Relaxed structures from a DFT study of interstitial H near the interface of Al2O3 on 4H-SiC(0001)

They can include metastable forms and reference structures, such as a clean host or a free molecule. Learned potentials proposed many of the starting structures, and made any amorphous part.

A periodic cell (Al100C150H9O162Si150, charge +1), relaxed in HSE06:
571
Lattice="10.6706 11.0892 0 -11.5242 11.0892 0 0.2194 0.2714 24.2736" pbc="T T T"
C -3.358 11.876 0.127
C 7.74 11.878 0.125
C -0.781 3.075 0.227
C -3.793 3.738 0.217
C -4.622 6.647 0.23
C 0.427 8.201 0.212
C -5.522 9.617 0.187
C 5.578 9.62 0.181
C -1.209 14.163 0.225
C -4.22 14.825 0.215
C -7.251 15.514 0.178
C 3.846 15.519 0.183
C -5.047 17.735 0.221
C 0 19.289 0.209
C -2.851 19.994 0.247
C 0.047 0.083 0.29
C -7.678 7.508 0.282
C 3.422 7.509 0.281
C -2.43 8.903 0.258
C -8.52 10.47 0.274
C 2.578 10.473 0.273
C -0.381 11.171 0.292
C -6.36 12.595 0.321
C 4.737 12.6 0.322
C 2.206 2.327 0.372
C 1.282 5.228 0.37
C -1.646 5.971 0.433
C 1.778 13.418 0.373
C 0.854 16.316 0.368
C -2.073 17.059 0.43
Si -2.5 2.515 0.793
Si -6.368 6.183 0.771
Si 4.731 6.176 0.753
Si -4.214 8.391 0.796
Si 6.893 8.394 0.77
Si -5.049 11.342 0.808
Si 6.05 11.349 0.802
Si -2.927 13.599 0.793
Si -5.925 14.346 0.844
Si 5.172 14.353 0.848
Si 0.45 1.832 0.884
Si -3.375 5.441 0.907
Si 1.694 7.008 0.868
Si -7.187 9.201 0.907
Si 3.911 9.206 0.895
Si -10.233 9.89 0.884
Si 0.864 9.891 0.883
Si -2.107 10.671 0.858
Si 8.992 10.674 0.854
Si 0.023 12.921 0.883
Si -3.801 16.526 0.9
Si 1.267 18.096 0.868
Si 2.626 4.045 1
Si -1.193 7.692 0.991
Si -8.044 12.15 0.987
Si 3.053 12.156 0.986
Si 2.199 15.137 1.002
Si -1.618 18.78 0.987
Si -0.4 4.733 1.057
Si -0.826 15.82 1.055
C -2.504 2.517 2.727
C -6.37 6.219 2.709
C 4.735 6.211 2.697
C -4.198 8.43 2.717
C 6.918 8.436 2.695
C -5.063 11.376 2.728
C 6.036 11.382 2.727
C -2.932 13.602 2.727
C 0.484 1.798 2.78
C 2.612 4.017 2.849
C -3.372 5.465 2.793
C 1.748 6.963 2.782
C -1.221 7.7 2.847
C -7.216 9.198 2.781
C 3.894 9.198 2.78
C -10.192 9.918 2.777
C 0.911 9.921 2.779
C -2.081 10.66 2.758
C 9.015 10.662 2.756
C -8.06 12.139 2.831
C 3.039 12.142 2.832
C 0.057 12.887 2.78
C -5.929 14.346 2.751
C 5.169 14.354 2.754
C 2.182 15.109 2.849
C -3.798 16.551 2.789
C 1.314 18.05 2.776
C -1.651 18.788 2.845
C -0.384 4.736 2.888
C -0.813 15.823 2.886
Si 5.213 7.937 3.264
Si -1.235 1.299 3.392
Si -2.107 4.23 3.433
Si -5.087 4.993 3.389
Si 3.042 5.747 3.409
Si -2.944 7.198 3.408
Si -5.92 7.942 3.359
Si -8.919 8.684 3.411
Si 2.18 8.691 3.403
Si -0.805 9.435 3.418
Si -3.788 10.153 3.378
Si 7.312 10.162 3.367
Si -6.761 10.901 3.415
Si 4.34 10.912 3.405
Si -9.776 11.639 3.418
Si 1.321 11.645 3.418
Si -1.662 12.384 3.394
Si -4.637 13.104 3.364
Si 6.46 13.117 3.364
Si -7.618 13.866 3.435
Si 3.479 13.878 3.434
Si -2.532 15.313 3.431
Si -5.507 16.066 3.379
Si 2.612 16.844 3.416
Si -3.367 18.282 3.397
Si -1.232 20.524 3.416
Si 0.903 3.504 3.461
Si 0.054 6.473 3.462
Si 0.477 14.594 3.461
Si -0.373 17.56 3.46
H 4.05 7.779 5.045
C 5.138 7.9 5.224
C 0.905 3.503 5.336
C -2.093 4.244 5.319
C -5.083 4.996 5.287
C 3.051 5.736 5.313
C 0.06 6.471 5.338
C -2.942 7.206 5.3
C -5.926 7.944 5.269
C 2.197 8.693 5.314
C -0.802 9.435 5.305
C -3.791 10.154 5.278
C 7.285 10.153 5.272
C -6.777 10.9 5.301
C 4.326 10.934 5.299
C -9.774 11.638 5.306
C 1.327 11.644 5.308
C -1.659 12.386 5.295
C 9.432 12.384 5.293
C -4.644 13.104 5.274
C 6.453 13.122 5.274
C -7.628 13.858 5.318
C 3.47 13.874 5.317
C 0.479 14.596 5.336
C -2.521 15.328 5.317
C -5.494 16.052 5.283
C 2.608 16.832 5.309
C -0.386 17.558 5.335
C -3.405 18.297 5.294
C 1.752 19.772 5.304
C -1.238 20.522 5.303
Si 0.473 1.775 5.938
Si 2.612 3.996 5.941
Si -0.382 4.739 5.947
Si -3.374 5.485 5.924
Si -6.354 6.23 5.924
Si -1.236 7.707 5.93
Si -4.224 8.436 5.918
Si 6.884 8.456 5.934
Si -7.205 9.173 5.921
Si 0.892 9.925 5.937
Si -2.092 10.661 5.919
Si 9.006 10.66 5.918
Si -5.069 11.382 5.914
Si 6.035 11.411 5.919
Si -8.062 12.127 5.926
Si 3.026 12.162 5.931
Si 0.044 12.873 5.939
Si -2.949 13.604 5.928
Si 8.15 13.613 5.928
Si -5.913 14.329 5.922
Si 5.182 14.364 5.921
Si 2.186 15.106 5.94
Si -0.81 15.827 5.946
Si -3.796 16.56 5.927
Si 1.327 18.053 5.946
Si -1.672 18.798 5.927
Si 0.475 21.001 5.931
Si 4.767 6.125 5.96
Si 1.757 6.957 5.959
Si 3.84 9.305 5.996
C 0.477 1.776 7.819
C 2.614 4.003 7.824
C -0.381 4.739 7.826
C -3.364 5.49 7.804
C 4.75 6.219 7.821
C 1.759 6.952 7.833
C -1.234 7.71 7.804
C -4.228 8.438 7.804
C 6.851 8.437 7.799
C -7.212 9.176 7.815
C 3.888 9.187 7.839
C 0.907 9.908 7.817
C -2.093 10.662 7.803
C 8.999 10.661 7.799
C -5.08 11.384 7.798
C 6.017 11.393 7.799
C -8.063 12.133 7.807
C 3.034 12.141 7.811
C 0.052 12.868 7.821
C -2.955 13.608 7.814
C 8.143 13.612 7.814
C -5.914 14.355 7.807
C 5.184 14.364 7.806
C 2.186 15.097 7.823
C -0.81 15.826 7.826
C -3.792 16.576 7.804
C 4.318 17.317 7.812
C 1.326 18.041 7.827
C -1.67 18.797 7.8
C 0.477 20.994 7.812
Si -0.816 3.005 8.437
Si -1.661 5.99 8.445
Si -2.525 8.935 8.438
Si 8.574 8.936 8.435
Si -0.381 11.137 8.438
Si -3.388 11.879 8.441
Si 7.713 11.887 8.442
Si -6.35 12.624 8.426
Si 4.748 12.64 8.428
Si -9.335 13.363 8.449
Si -1.245 14.093 8.438
Si 3.898 15.592 8.441
Si -2.087 17.076 8.445
Si 0.042 19.269 8.449
Si -0.804 22.222 8.433
Si 1.326 5.223 8.466
Si -4.641 6.714 8.453
Si 3.459 7.448 8.461
Si 0.468 8.182 8.456
Si -5.505 9.663 8.458
Si 5.599 9.679 8.473
Si -8.491 10.413 8.451
Si 2.595 10.432 8.471
Si 1.76 13.375 8.452
Si -4.213 14.864 8.459
Si 6.885 14.873 8.457
Si -7.2 15.572 8.45
Si 0.899 16.317 8.463
Si -5.063 17.794 8.461
Si 3.034 18.542 8.454
C -0.83 2.99 10.313
C -1.644 6.007 10.313
C -4.636 6.709 10.335
C 3.455 7.449 10.349
C 0.48 8.168 10.344
C -2.529 8.942 10.313
C 8.564 8.942 10.308
C -0.372 11.12 10.317
C -3.41 11.875 10.334
C 7.688 11.877 10.333
C -6.351 12.643 10.294
C 4.747 12.648 10.295
C -1.258 14.078 10.314
C -7.197 15.58 10.337
C 3.9 15.583 10.332
C -2.072 17.095 10.312
C -5.063 17.799 10.336
C 3.023 18.537 10.348
C 0.049 19.255 10.339
C -0.801 22.208 10.313
C 1.326 5.209 10.367
C -5.517 9.657 10.36
C 5.583 9.662 10.364
C -8.493 10.428 10.354
C 2.605 10.432 10.363
C -9.329 13.373 10.356
C 1.769 13.376 10.358
C -4.204 14.892 10.371
C 6.895 14.894 10.37
C 0.896 16.298 10.366
Si 0.47 1.764 10.898
Si -0.416 4.729 10.941
Si 4.762 6.223 10.944
Si -2.104 10.66 10.906
Si 8.994 10.661 10.903
Si 0.044 12.856 10.9
Si -2.972 13.595 10.899
Si 8.126 13.599 10.898
Si -5.902 14.356 10.922
Si 5.196 14.364 10.92
Si 2.198 15.1 10.948
Si -0.843 15.817 10.94
Si 4.333 17.315 10.941
Si 0.476 20.972 10.949
Si 2.623 4.005 10.95
Si -3.316 5.552 11.033
Si 1.748 6.925 10.968
Si -1.246 7.728 10.959
Si -4.228 8.426 10.993
Si 6.871 8.427 10.996
Si -7.225 9.169 10.954
Si 3.875 9.173 10.959
Si 0.901 9.885 10.956
Si -5.125 11.384 10.977
Si 5.974 11.392 10.98
Si -8.038 12.158 10.959
Si 3.061 12.166 10.963
Si -3.741 16.639 11.034
Si 1.321 18.014 10.966
Si -1.672 18.816 10.955
H 0.495 1.717 12.371
H 4.735 6.201 12.432
H 0.071 12.809 12.374
H 4.305 17.288 12.431
O -0.532 4.662 12.521
O -2.024 10.739 12.537
O 9.071 10.739 12.534
O -0.965 15.75 12.52
O 2.784 4.022 12.628
O 1.835 6.881 12.626
O -1.354 7.905 12.61
O -4.19 8.294 12.59
O 6.906 8.297 12.591
O -7.346 9.262 12.604
O 3.759 9.265 12.605
O 0.886 9.682 12.596
O -5.353 11.435 12.604
O 5.746 11.439 12.606
O -7.891 12.252 12.633
O 3.209 12.256 12.636
O -3.089 13.534 12.559
O 8.009 13.533 12.558
O -5.91 14.284 12.591
O 5.191 14.288 12.589
O 2.359 15.114 12.626
O 1.403 17.969 12.626
O -1.784 18.996 12.604
O 0.456 20.77 12.59
O -3.108 5.726 12.657
O -3.541 16.82 12.656
Al -6.855 10.83 13.472
Al 4.244 10.835 13.476
Al -3.416 18.523 13.55
Al -2.992 7.432 13.551
Al -7.497 13.999 13.555
Al 3.607 14.008 13.553
Al -1.731 4.092 13.668
Al 2.002 8.486 13.678
Al -0.938 9.435 13.689
Al 9.137 12.13 13.749
Al -2.157 15.172 13.67
Al 1.579 19.577 13.671
Al -1.359 20.525 13.684
Al -1.961 12.127 13.752
Al -4.617 13.453 13.752
Al 6.483 13.456 13.752
Al 2.553 5.416 13.939
Al 2.127 16.508 13.935
O -0.766 2.61 14.133
O -1.191 13.694 14.134
O -0.624 11.112 14.41
O 10.477 11.116 14.404
O -3.352 3.775 14.582
O -2.404 8.908 14.613
O -8.383 10.14 14.592
O 2.715 10.136 14.595
O -3.568 12.117 14.599
O 7.531 12.119 14.598
O -6.38 13.048 14.634
O 4.719 13.051 14.634
O -3.78 14.863 14.582
O -2.827 19.998 14.609
O 3.934 4.393 14.729
O 2.87 7.08 14.724
O 3.509 15.486 14.728
O 2.445 18.171 14.722
O 0.472 8.775 14.775
O 0.047 19.863 14.77
Al -10.01 11.045 14.875
Al 1.084 11.038 14.879
O 1.593 12.75 14.89
O -9.502 12.757 14.884
O 1.266 4.544 14.958
O 0.841 15.63 14.956
Al 0.705 2.794 15.062
O -1.325 5.212 15.056
O -5.956 10.477 15.137
O 5.139 10.484 15.14
Al 0.28 13.88 15.063
O -1.75 16.296 15.056
O -3.462 6.82 15.237
O -3.884 17.91 15.235
Al -3.136 5.139 15.722
Al -3.561 16.228 15.72
Al -4.416 11.184 15.778
Al 6.683 11.188 15.778
Al 0.144 5.483 15.982
Al -0.281 16.57 15.98
Al -7.283 9.62 16.063
Al 3.814 9.62 16.065
Al -2.947 8.384 16.218
Al -6.783 12.464 16.241
Al 4.315 12.464 16.239
Al -3.371 19.475 16.215
Al -7.083 15.478 16.417
Al 4.015 15.479 16.416
Al 2.836 7.163 16.483
Al 2.41 18.252 16.48
O -0.141 2.39 16.64
O 0.971 6.89 16.619
Al 0.372 8.618 16.602
O -10.518 10.675 16.621
O 0.578 10.672 16.626
O -0.568 13.479 16.641
O 0.544 17.979 16.616
Al -0.053 19.707 16.596
O -6.574 8.011 16.823
O 4.524 8.011 16.82
O -8.794 8.883 16.841
O 2.304 8.883 16.846
O -5.297 15.463 16.757
O 5.801 15.464 16.757
O -3.734 10.015 16.895
O 7.364 10.017 16.892
O -5.125 12.472 16.892
O 5.973 12.474 16.892
O -7.632 11.123 17.023
O 3.465 11.124 17.026
O -7.476 13.859 17.134
O 3.621 13.86 17.132
O -1.818 19.551 17.149
O -1.393 8.46 17.152
O -2.212 5.068 17.32
O 3.251 5.534 17.262
O -2.638 16.157 17.319
O 2.824 16.623 17.261
Al 0.233 0.944 17.567
O 0.347 4.703 17.637
Al -0.195 12.033 17.57
O -0.079 15.792 17.636
O -3.808 7.45 17.712
Al -4.675 14.037 17.692
Al 6.422 14.038 17.694
O -4.233 18.54 17.709
Al -1.06 3.569 17.754
Al -1.487 14.659 17.754
Al -9.181 10.438 17.856
Al 1.916 10.439 17.859
O -2.995 13.717 18.092
O 8.103 13.717 18.091
Al -5.471 7.784 18.199
Al 5.628 7.785 18.195
Al 1.88 5.165 18.413
Al -2.461 6.479 18.361
O -9.682 12.181 18.385
O 1.415 12.182 18.386
Al 1.454 16.255 18.412
Al -2.886 17.57 18.358
O -1.443 11.225 18.546
O 9.654 11.226 18.543
O 0.578 9.064 18.629
Al -8.248 13.196 18.575
Al 2.849 13.197 18.573
O 0.154 20.155 18.625
Al -3.972 10.313 18.681
Al 7.126 10.314 18.678
O -5.55 9.482 18.89
O 5.547 9.482 18.887
Al -1.202 9.068 18.974
Al -1.626 20.161 18.971
O -0.466 2.617 19.239
O 2.375 3.55 19.202
O -0.893 13.706 19.239
O 1.948 14.64 19.201
O -8.395 9.982 19.343
O 2.702 9.983 19.345
O -1.283 7.241 19.422
Al -2.376 12.549 19.402
Al 8.722 12.549 19.4
O -5.361 14.549 19.36
O 5.736 14.551 19.361
O -1.708 18.332 19.42
O -5.739 6.461 19.514
O 5.36 6.459 19.509
O -6.926 12.273 19.483
O 4.171 12.276 19.483
O -2.905 9.308 19.617
O 8.193 9.308 19.613
O -4.155 11.901 19.552
O 6.943 11.9 19.551
O 1.695 6.428 19.683
Al -6.789 10.465 19.675
Al 4.308 10.468 19.67
O 1.269 17.518 19.682
O -2.967 5.515 19.769
Al 1.778 8.418 19.841
O -3.393 16.607 19.767
Al 1.353 19.509 19.839
Al -4.624 5.118 19.946
Al -5.049 16.205 19.941
Al 1.011 2.836 20.118
Al 0.584 13.924 20.117
Al -5.604 13.136 20.452
Al 5.491 13.14 20.453
O -7.727 8.119 20.623
O 3.369 8.118 20.624
Al -1.671 6.293 20.926
Al -2.095 17.384 20.923
Al 4.427 6.882 21.049
O -0.891 9.695 20.975
O -1.316 20.787 20.967
Al -6.67 6.886 21.057
O -10.009 12.457 21.053
O 1.088 12.457 21.056
O 0.681 4.176 21.201
O -1.911 12.243 21.206
O 9.187 12.243 21.204
O 0.254 15.265 21.198
Al 1.504 5.81 21.426
Al -2.585 9.188 21.415
Al 8.517 9.191 21.409
O -6.592 10.319 21.44
O 4.505 10.32 21.436
Al 1.08 16.898 21.426
O 1.367 9.094 21.526
Al -0.373 11.351 21.502
Al 10.726 11.352 21.5
O 0.941 20.184 21.525
O 3.423 5.468 21.609
O -7.105 13.64 21.612
O 3.993 13.643 21.613
O 2.996 16.558 21.61
O -0.075 6.844 21.735
O -2.819 7.4 21.718
O -0.501 17.933 21.733
O -3.243 18.492 21.715
O -4.653 5.145 21.784
O -4.321 13.427 21.793
O 6.776 13.428 21.793
O -5.078 16.234 21.78
O -5.374 7.87 21.86
O 5.722 7.869 21.856
O -1.852 4.697 22.021
Al -8.072 9.326 22.047
Al 3.025 9.328 22.043
O -3.837 10.356 21.975
O 7.263 10.355 21.974
O -2.279 15.787 22.019
Al -8.54 12.529 22.134
Al 2.558 12.533 22.134
Al -3.271 12.028 22.382
Al 7.828 12.03 22.378
Al -3.441 3.958 22.521
Al -0.015 8.531 22.525
Al -5.353 9.589 22.494
Al 5.745 9.589 22.485
Al -3.867 15.045 22.518
Al -0.437 19.617 22.524
Al -4.214 6.783 22.573
Al -7.584 15.148 22.618
Al 3.516 15.153 22.623
Al -4.639 17.87 22.563
Al -0.259 4.218 22.74
Al -0.685 15.305 22.738
O -8.339 10.961 23.05
O 2.762 10.964 23.05
O -7.566 8.06 23.148
O 3.534 8.069 23.15
O -1.744 9.142 23.136
O -2.164 20.237 23.129
O 2.61 2.812 23.193
O 1.225 5.265 23.232
O -11.142 11.441 23.152
O -0.041 11.43 23.154
O 2.185 13.903 23.194
O 0.797 16.352 23.23
H -6.166 12.861 23.501
H 4.929 12.869 23.502
H -1.374 6.289 23.618
H -1.8 17.377 23.616
